Relaxed structures: P63/mmc WSe2(0001) on P3121 Te(10-10)

8 cells of WSe2(0001) on 3 of Te(10-10), with [1-100] along [0001]; the film is strained by +4.1% and +1.5% in the plane and −1.0% along its normal. The learned potential PET-MAD placed the film on the substrate, for up to three pairs of terminations. DFT then relaxed up to 6 Å on each side of the interface, with the rest of the substrate held and the rest of the film rigid, and the same atoms of each slab alone.

The interface (64 Se, 54 Te and 32 W atoms), relaxed in r2SCAN+rVV10:
150
Lattice="0 5.9503 0 -13.3997 0 0 0 0 60.48" pbc="T T F"
Te -10.651 5.838 6.533
Te -6.184 5.838 6.533
Te -1.718 5.838 6.533
Te -12.331 1.902 7.446
Te -7.864 1.902 7.446
Te -3.398 1.902 7.446
Te -10.583 3.876 8.558
Te -6.116 3.876 8.558
Te -1.65 3.876 8.558
Te -12.827 5.936 10.454
Te -8.36 5.936 10.454
Te -3.894 5.936 10.454
Te -10.118 1.983 11.467
Te -5.651 1.983 11.467
Te -1.185 1.983 11.467
Te -12.807 3.967 12.493
Te -8.341 3.967 12.493
Te -3.874 3.967 12.493
Te -10.574 0 14.309
Te -6.107 0 14.309
Te -1.641 0 14.309
Te -12.351 1.983 15.335
Te -7.885 1.983 15.335
Te -3.418 1.983 15.335
Te -10.574 3.967 16.362
Te -6.107 3.967 16.362
Te -1.641 3.967 16.362
Te -12.807 0 18.178
Te -8.341 0 18.178
Te -3.874 0 18.178
Te -10.118 1.983 19.204
Te -5.651 1.983 19.204
Te -1.185 1.983 19.204
Te -12.807 3.967 20.23
Te -8.341 3.967 20.23
Te -3.874 3.967 20.23
Te -10.574 0 22.046
Te -6.107 0 22.046
Te -1.641 0 22.046
Te -12.351 1.983 23.072
Te -7.885 1.983 23.072
Te -3.418 1.983 23.072
Te -10.586 3.974 24.091
Te -6.121 3.971 24.089
Te -1.652 3.973 24.089
Te -12.835 0.044 25.929
Te -8.383 0.041 25.946
Te -3.905 0.03 25.958
Te -10.153 2.014 27.028
Te -5.703 1.986 26.999
Te -1.196 2.002 27.03
Te -12.864 4.019 27.919
Te -8.445 4.041 27.953
Te -4.018 4.01 27.952
Se -12.097 2.674 31.147
Se -8.742 2.666 31.146
Se -5.39 2.683 31.145
Se -2.043 2.691 31.147
Se -10.423 5.654 31.128
Se -7.062 5.659 31.131
Se -3.71 5.679 31.155
Se -0.375 5.674 31.151
W -10.42 1.672 32.777
W -7.064 1.679 32.778
W -3.716 1.696 32.789
W -0.372 1.689 32.788
W -12.094 4.66 32.773
W -8.743 4.656 32.763
W -5.391 4.662 32.773
W -2.041 4.666 32.785
Se -12.088 2.685 34.409
Se -8.743 2.682 34.402
Se -5.397 2.691 34.413
Se -2.042 2.693 34.421
Se -10.415 5.65 34.404
Se -7.071 5.654 34.403
Se -3.72 5.665 34.414
Se -0.363 5.661 34.416
Se -12.093 0.724 37.701
Se -8.743 0.724 37.701
Se -5.393 0.724 37.701
Se -2.043 0.724 37.701
Se -10.418 3.699 37.701
Se -7.068 3.699 37.701
Se -3.718 3.699 37.701
Se -0.368 3.699 37.701
W -10.417 1.725 39.337
W -7.067 1.725 39.337
W -3.717 1.725 39.337
W -0.367 1.725 39.337
W -12.092 4.7 39.337
W -8.742 4.7 39.337
W -5.392 4.7 39.337
W -2.042 4.7 39.337
Se -12.093 0.724 40.973
Se -8.743 0.724 40.973
Se -5.393 0.724 40.973
Se -2.043 0.724 40.973
Se -10.418 3.699 40.973
Se -7.068 3.699 40.973
Se -3.718 3.699 40.973
Se -0.368 3.699 40.973
Se -10.421 1.735 44.18
Se -7.071 1.735 44.18
Se -3.721 1.735 44.18
Se -0.372 1.735 44.18
Se -12.096 4.711 44.18
Se -8.746 4.711 44.18
Se -5.396 4.711 44.18
Se -2.046 4.711 44.18
W -12.096 0.735 45.816
W -8.746 0.735 45.816
W -5.396 0.735 45.816
W -2.046 0.735 45.816
W -10.421 3.71 45.816
W -7.071 3.71 45.816
W -3.721 3.71 45.816
W -0.371 3.71 45.816
Se -10.422 1.735 47.453
Se -7.072 1.735 47.453
Se -3.722 1.735 47.453
Se -0.372 1.735 47.453
Se -12.097 4.71 47.453
Se -8.747 4.71 47.453
Se -5.397 4.71 47.453
Se -2.047 4.71 47.453
Se -12.084 0.693 50.786
Se -8.734 0.693 50.786
Se -5.384 0.693 50.786
Se -2.035 0.693 50.786
Se -10.409 3.668 50.786
Se -7.059 3.668 50.786
Se -3.709 3.668 50.786
Se -0.36 3.668 50.786
W -10.41 1.693 52.417
W -7.06 1.693 52.417
W -3.711 1.693 52.417
W -0.361 1.693 52.417
W -12.085 4.668 52.417
W -8.736 4.668 52.417
W -5.386 4.668 52.417
W -2.036 4.668 52.417
Se -12.084 0.692 54.05
Se -8.734 0.692 54.05
Se -5.384 0.692 54.05
Se -2.034 0.692 54.05
Se -10.409 3.667 54.05
Se -7.059 3.667 54.05
Se -3.709 3.667 54.05
Se -0.359 3.667 54.05

The strained slab of P63/mmc WSe2(0001) alone (64 Se and 32 W atoms), relaxed in r2SCAN+rVV10:
96
Lattice="0 5.9503 0 -13.3997 0 0 0 0 35.84" pbc="T T F"
Se -12.094 2.624 6.491
Se -8.744 2.624 6.491
Se -5.394 2.624 6.491
Se -2.044 2.624 6.49
Se -10.419 5.599 6.491
Se -7.069 5.599 6.49
Se -3.719 5.599 6.49
Se -0.369 5.599 6.49
W -10.419 1.624 8.123
W -7.069 1.624 8.123
W -3.719 1.624 8.123
W -0.369 1.624 8.123
W -12.094 4.599 8.123
W -8.744 4.599 8.123
W -5.394 4.599 8.123
W -2.044 4.599 8.123
Se -12.094 2.624 9.754
Se -8.744 2.624 9.754
Se -5.394 2.624 9.754
Se -2.044 2.624 9.754
Se -10.419 5.599 9.754
Se -7.069 5.599 9.754
Se -3.719 5.599 9.754
Se -0.369 5.599 9.754
Se -12.094 0.668 12.972
Se -8.744 0.668 12.972
Se -5.394 0.668 12.972
Se -2.044 0.668 12.972
Se -10.419 3.643 12.972
Se -7.069 3.643 12.972
Se -3.719 3.643 12.972
Se -0.369 3.643 12.972
W -10.418 1.669 14.608
W -7.068 1.669 14.608
W -3.718 1.669 14.608
W -0.368 1.669 14.608
W -12.093 4.644 14.608
W -8.743 4.644 14.608
W -5.393 4.644 14.608
W -2.043 4.644 14.608
Se -12.094 0.668 16.244
Se -8.744 0.668 16.244
Se -5.394 0.668 16.244
Se -2.044 0.668 16.244
Se -10.419 3.643 16.244
Se -7.069 3.643 16.244
Se -3.719 3.643 16.244
Se -0.369 3.643 16.244
Se -10.422 1.679 19.451
Se -7.072 1.679 19.451
Se -3.723 1.679 19.451
Se -0.373 1.679 19.451
Se -12.097 4.654 19.451
Se -8.747 4.654 19.451
Se -5.397 4.654 19.451
Se -2.047 4.654 19.451
W -12.097 0.678 21.087
W -8.747 0.678 21.087
W -5.397 0.678 21.087
W -2.047 0.678 21.087
W -10.422 3.654 21.087
W -7.072 3.654 21.087
W -3.722 3.654 21.087
W -0.372 3.654 21.087
Se -10.423 1.679 22.723
Se -7.073 1.679 22.723
Se -3.723 1.679 22.723
Se -0.373 1.679 22.723
Se -12.098 4.654 22.723
Se -8.748 4.654 22.723
Se -5.398 4.654 22.723
Se -2.048 4.654 22.723
Se -12.085 0.637 26.057
Se -8.735 0.637 26.057
Se -5.386 0.637 26.057
Se -2.036 0.637 26.057
Se -10.41 3.612 26.057
Se -7.06 3.612 26.057
Se -3.711 3.612 26.057
Se -0.361 3.612 26.057
W -10.411 1.636 27.688
W -7.061 1.636 27.688
W -3.712 1.636 27.688
W -0.362 1.636 27.688
W -12.086 4.612 27.688
W -8.736 4.612 27.688
W -5.386 4.612 27.688
W -2.037 4.612 27.688
Se -12.085 0.636 29.321
Se -8.735 0.636 29.321
Se -5.385 0.636 29.321
Se -2.035 0.636 29.321
Se -10.41 3.611 29.321
Se -7.06 3.611 29.321
Se -3.71 3.611 29.321
Se -0.36 3.611 29.321
